Relaxed structures: ZrSe2Br2

One point defect at a time was put into ZrSe2Br2: Se vacancy (site 2 of 2); Se interstitial. The perfect cell has 30 atoms. Its lattice was held, and the atoms relaxed.

ZrSe2Br2 (C2/m), relaxed in r2SCAN+D3(BJ) (our DFT code):
{"group": "C2/m", "cell": {"a": 6.77, "b": 12.475, "c": 7.029, "beta": 111.74}, "sites": [["Br", "8j", 0.2275, 0.2115, 0.7574], ["Se", "4i", 0.1366, 0, 0.328], ["Se", "4i", 0.1664, 0.5, 0.8815], ["Zr", "4g", 0, 0.1412, 0]]}

ZrSe2Br2 (C2/m), relaxed in rVV10 (our DFT code):
{"group": "C2/m", "cell": {"a": 6.813, "b": 12.631, "c": 6.992, "beta": 111.86}, "sites": [["Br", "8j", 0.2291, 0.2108, 0.7532], ["Se", "4i", 0.1372, 0, 0.3358], ["Se", "4i", 0.1628, 0.5, 0.8799], ["Zr", "4g", 0, 0.1408, 0]]}

ZrSe2Br2 (C2/m), relaxed in BEEF-vdW (VASP):
{"group": "C2/m", "cell": {"a": 6.96, "b": 12.589, "c": 7.603, "beta": 113.02}, "sites": [["Br", "8j", 0.2211, 0.212, 0.7703], ["Se", "4i", 0.1424, 0, 0.3092], ["Se", "4i", 0.1722, 0.5, 0.8912], ["Zr", "4g", 0, 0.1412, 0]]}

ZrSe2Br2 (C2/m), relaxed in r2SCAN+D3(BJ)-ATM (our DFT code):
{"group": "C2/m", "cell": {"a": 6.784, "b": 12.485, "c": 7.069, "beta": 111.61}, "sites": [["Br", "8j", 0.2278, 0.2116, 0.7587], ["Se", "4i", 0.1355, 0, 0.3258], ["Se", "4i", 0.1675, 0.5, 0.8825], ["Zr", "4g", 0, 0.1413, 0]]}

A neutral Se vacancy (site 2 of 2) in ZrSe2Br2 (C2/m), 30-atom cell, relaxed in r2SCAN+D3(BJ) (our DFT code):
29
Lattice="-0.8466 -6.2374 -6.5209 -0.8466 6.2374 -6.5209 9.3084 0 -6.6208" pbc="T T T"
Se 4.864 0 -15.189
Br 7.167 -2.571 -14.746
Br 7.167 2.571 -14.746
Se 3.052 0 -13.737
Zr 8.417 -4.448 -13.187
Zr 8.417 4.448 -13.187
Zr 5.037 -1.756 -13.065
Zr 5.037 1.756 -13.065
Se 6.999 0 -12.338
Br 6.311 -3.662 -11.537
Br 2.889 -2.653 -11.45
Se -0.733 0 -11.547
Br 2.889 2.653 -11.45
Br 6.311 3.662 -11.537
Se 5.162 0 -10.912
Se 2.455 0 -8.672
Br 4.656 -2.65 -8.122
Br 4.656 2.65 -8.122
Br 1.307 -3.694 -8.043
Br 1.307 3.694 -8.043
Se 7.335 0 -7.402
Se 0.567 0 -7.319
Zr 2.511 -1.755 -6.523
Zr 2.511 1.755 -6.523
Se 4.471 0 -5.767
Br 0.33 -2.591 -4.961
Br 0.33 2.591 -4.961
Se 2.602 0 -4.388
Se -0.079 0 -2.126

A neutral Se vacancy (site 2 of 2) in ZrSe2Br2 (C2/m), 30-atom cell, relaxed in rVV10 (our DFT code):
29
Lattice="-0.8593 -6.3156 -6.4818 -0.8593 6.3156 -6.4818 9.3604 0 -6.5697" pbc="T T T"
Se 4.891 0 -15.142
Br 7.223 -2.59 -14.673
Br 7.223 2.59 -14.673
Se 3.034 0 -13.664
Zr 8.456 -4.513 -13.095
Zr 8.456 4.513 -13.095
Zr 5.055 -1.772 -12.98
Zr 5.055 1.772 -12.98
Se 7.05 0 -12.242
Br 6.317 -3.719 -11.433
Br 2.872 -2.675 -11.351
Se -0.736 0 -11.439
Br 2.872 2.675 -11.351
Br 6.317 3.719 -11.433
Se 5.163 0 -10.791
Se 2.472 0 -8.664
Br 4.698 -2.674 -8.095
Br 4.698 2.674 -8.095
Br 1.328 -3.755 -8.012
Br 1.328 3.755 -8.012
Se 7.351 0 -7.359
Se 0.538 0 -7.28
Zr 2.518 -1.773 -6.479
Zr 2.518 1.773 -6.479
Se 4.513 0 -5.716
Br 0.308 -2.621 -4.898
Br 0.308 2.621 -4.898
Se 2.598 0 -4.309
Se -0.068 0 -2.161

A neutral Se vacancy (site 2 of 2) in ZrSe2Br2 (C2/m), 30-atom cell, relaxed in BEEF-vdW (VASP):
29
Lattice="-0.7273 -6.2944 -6.978 -0.7273 6.2944 -6.978 9.707 0 -7.3068" pbc="T T T"
Se 5.247 0 -16.274
Br 7.593 -2.609 -15.889
Br 7.593 2.609 -15.889
Se 3.454 0 -14.753
Zr 8.939 -4.491 -14.338
Zr 8.939 4.491 -14.338
Zr 5.463 -1.773 -14.134
Zr 5.463 1.773 -14.134
Se 7.45 0 -13.465
Br 6.825 -3.693 -12.62
Br 6.825 3.693 -12.62
Se -0.477 0 -12.469
Br 3.304 -2.681 -12.444
Br 3.304 2.681 -12.444
Se 5.639 0 -11.964
Se 2.62 0 -9.22
Br 4.874 -2.678 -8.721
Br 4.874 2.678 -8.721
Br 1.439 -3.725 -8.566
Br 1.439 3.725 -8.566
Se 7.713 0 -8.06
Se 0.751 0 -7.795
Zr 2.722 -1.77 -7.049
Zr 2.722 1.77 -7.049
Se 4.705 0 -6.343
Br 0.529 -2.621 -5.424
Br 0.529 2.621 -5.424
Se 2.854 0 -4.897
Se -0.107 0 -2.151

A neutral Se vacancy (site 2 of 2) in ZrSe2Br2 (C2/m), 30-atom cell, relaxed in r2SCAN+D3(BJ)-ATM (our DFT code):
29
Lattice="-0.851 -6.2424 -6.5649 -0.851 6.2424 -6.5649 9.3248 0 -6.6613" pbc="T T T"
Se 4.867 0 -15.273
Br 7.172 -2.576 -14.833
Br 7.172 2.576 -14.833
Se 3.056 0 -13.82
Zr 8.43 -4.451 -13.274
Zr 8.43 4.451 -13.274
Zr 5.041 -1.758 -13.149
Zr 5.041 1.758 -13.149
Se 7.004 0 -12.425
Br 6.322 -3.664 -11.622
Se -0.742 0 -11.639
Br 6.322 3.664 -11.622
Br 2.892 -2.658 -11.533
Br 2.892 2.658 -11.533
Se 5.168 0 -10.997
Se 2.46 0 -8.713
Br 4.66 -2.653 -8.164
Br 4.66 2.653 -8.164
Br 1.305 -3.695 -8.089
Br 1.305 3.695 -8.089
Se 0.57 0 -7.361
Se 7.353 0 -7.446
Zr 2.513 -1.757 -6.564
Zr 2.513 1.757 -6.564
Se 4.472 0 -5.807
Br 0.329 -2.595 -5.005
Br 0.329 2.595 -5.005
Se 2.602 0 -4.43
Se -0.077 0 -2.128

A neutral Se interstitial in ZrSe2Br2 (C2/m), 30-atom cell, relaxed in r2SCAN+D3(BJ) (our DFT code):
31
Lattice="-0.8466 -6.2374 -6.5209 -0.8466 6.2374 -6.5209 9.3084 0 -6.6208" pbc="T T T"
Se 7.727 0.041 -17.558
Se 5.097 0.041 -15.048
Br 7.234 -2.558 -14.654
Br 7.234 2.639 -14.654
Se 3.178 0.041 -13.721
Zr 8.444 -4.465 -13.185
Zr 8.444 4.546 -13.185
Zr 5.109 -1.746 -12.972
Zr 5.109 1.827 -12.972
Se 0.275 0.041 -12.334
Se 7.06 0.041 -12.177
Br 6.296 -3.638 -11.492
Br 6.296 3.719 -11.492
Br 2.913 -2.646 -11.444
Br 2.913 2.728 -11.444
Se 5.166 0.041 -10.836
Se 2.475 0.041 -8.687
Br 1.303 -3.546 -8.15
Br 4.683 -2.708 -8.14
Br 4.683 2.789 -8.14
Br 1.303 3.627 -8.15
Se 0.566 0.041 -7.375
Se 7.328 0.041 -7.44
Zr 2.521 -1.737 -6.549
Zr 2.521 1.818 -6.549
Se 4.626 0.041 -6.125
Br 0.354 -2.682 -4.965
Br 0.354 2.763 -4.965
Se 2.079 0.041 -4.445
Se 4.351 0.041 -3.763
Se -0.074 0.041 -2.186

A neutral Se interstitial in ZrSe2Br2 (C2/m), 30-atom cell, relaxed in rVV10 (our DFT code):
31
Lattice="-0.8593 -6.3156 -6.4818 -0.8593 6.3156 -6.4818 9.3604 0 -6.5697" pbc="T T T"
Se 7.748 0.041 -17.39
Se 5.147 0.041 -14.972
Br 7.284 -2.584 -14.578
Br 7.284 2.666 -14.578
Se 3.172 0.041 -13.606
Zr 8.481 -4.528 -13.094
Zr 8.481 4.61 -13.094
Zr 5.134 -1.769 -12.868
Zr 5.134 1.851 -12.868
Se 0.287 0.041 -12.257
Se 7.118 0.041 -12.065
Br 6.309 -3.695 -11.376
Br 6.309 3.777 -11.376
Br 2.899 -2.684 -11.345
Br 2.899 2.766 -11.345
Se 5.178 0.041 -10.697
Se 2.483 0.041 -8.708
Br 1.315 -3.607 -8.135
Br 4.723 -2.747 -8.116
Br 4.723 2.829 -8.116
Br 1.315 3.689 -8.135
Se 0.529 0.041 -7.368
Se 7.341 0.041 -7.386
Zr 2.52 -1.759 -6.53
Zr 2.52 1.841 -6.53
Se 4.643 0.041 -6.113
Br 0.333 -2.71 -4.91
Br 0.333 2.793 -4.91
Se 2.073 0.041 -4.407
Se 4.397 0.041 -3.687
Se -0.07 0.041 -2.22

A neutral Se interstitial in ZrSe2Br2 (C2/m), 30-atom cell, relaxed in BEEF-vdW (VASP):
31
Lattice="-0.7273 -6.2944 -6.978 -0.7273 6.2944 -6.978 9.707 0 -7.3068" pbc="T T T"
Se 8.393 0.041 -19.152
Se 5.495 0.041 -16.156
Br 7.679 -2.587 -15.8
Br 7.679 2.669 -15.8
Se 3.566 0.041 -14.803
Zr 8.969 -4.5 -14.333
Zr 8.969 4.582 -14.333
Zr 5.526 -1.755 -14.058
Zr 5.526 1.837 -14.058
Se 0.538 0.041 -13.293
Se 7.502 0.041 -13.302
Br 6.789 -3.66 -12.584
Br 6.789 3.742 -12.584
Br 3.31 -2.648 -12.434
Br 3.31 2.73 -12.434
Se 5.615 0.041 -11.905
Se 2.659 0.041 -9.188
Br 1.45 -3.548 -8.657
Br 4.918 -2.711 -8.726
Br 4.918 2.793 -8.726
Br 1.45 3.63 -8.658
Se 7.719 0.041 -8.12
Se 0.748 0.041 -7.834
Zr 2.732 -1.745 -7.031
Zr 2.732 1.827 -7.031
Se 4.866 0.041 -6.638
Br 0.538 -2.725 -5.409
Br 0.538 2.807 -5.408
Se 2.272 0.041 -4.901
Se 4.587 0.041 -4.24
Se -0.076 0.041 -2.213

A neutral Se interstitial in ZrSe2Br2 (C2/m), 30-atom cell, relaxed in r2SCAN+D3(BJ)-ATM (our DFT code):
31
Lattice="-0.851 -6.2424 -6.5649 -0.851 6.2424 -6.5649 9.3248 0 -6.6613" pbc="T T T"
Se 7.731 0.041 -17.687
Se 5.097 0.041 -15.142
Br 7.241 -2.562 -14.743
Br 7.241 2.643 -14.743
Se 3.179 0.041 -13.815
Zr 8.457 -4.466 -13.269
Zr 8.457 4.548 -13.269
Zr 5.112 -1.746 -13.063
Zr 5.112 1.828 -13.063
Se 0.264 0.041 -12.422
Se 7.062 0.041 -12.269
Br 6.306 -3.636 -11.579
Br 6.306 3.717 -11.579
Br 2.917 -2.647 -11.527
Br 2.917 2.728 -11.527
Se 5.169 0.041 -10.927
Se 2.481 0.041 -8.722
Br 1.302 -3.543 -8.192
Br 4.687 -2.707 -8.183
Br 4.687 2.789 -8.183
Br 1.302 3.625 -8.192
Se 7.346 0.041 -7.483
Se 0.572 0.041 -7.41
Zr 2.526 -1.738 -6.585
Zr 2.526 1.819 -6.585
Se 4.633 0.041 -6.158
Br 0.354 -2.686 -5.005
Br 0.354 2.767 -5.005
Se 2.083 0.041 -4.477
Se 4.356 0.041 -3.795
Se -0.071 0.041 -2.187
